Relaxed surfaces of Zn3Tl2Mo6O16 (R-3m)

Miller indices refer to the conventional cell with roughly a = 5.8 Å, c = 36.7 Å. A slab's termination, or an adsorbate's site, needn't be the most stable one. Unless it was free, the lattice is the bulk crystal's, which may come from another functional.

A (0001) slab (6 Mo, 16 O, 2 Tl and 3 Zn atoms), relaxed in r2SCAN:
27
Lattice="5.7802 0 0 -2.8901 5.0058 0 0 0 25.8215" pbc="T T F"
Tl 0 0 7.326
O 1.47 0.849 9.12
O 4.31 0.849 9.12
O 2.89 3.308 9.12
O 0 3.337 9.317
Mo 2.89 0.203 10.273
Mo 1.621 2.402 10.273
Mo 4.16 2.402 10.273
O 0 1.803 11.467
O -1.329 4.104 11.467
O 1.329 4.104 11.467
O 2.89 1.669 11.729
Zn 0 0 12.138
Zn 0 3.337 12.911
Zn 2.89 1.669 13.684
O 0 0 14.093
O -1.329 2.57 14.355
O 1.329 2.57 14.355
O 0 4.871 14.355
Mo 0 1.466 15.549
Mo -1.621 4.273 15.549
Mo 1.621 4.273 15.549
O 0 3.337 16.505
O 1.42 0.82 16.701
O 4.36 0.82 16.701
O 2.89 3.366 16.701
Tl 2.89 1.669 18.496
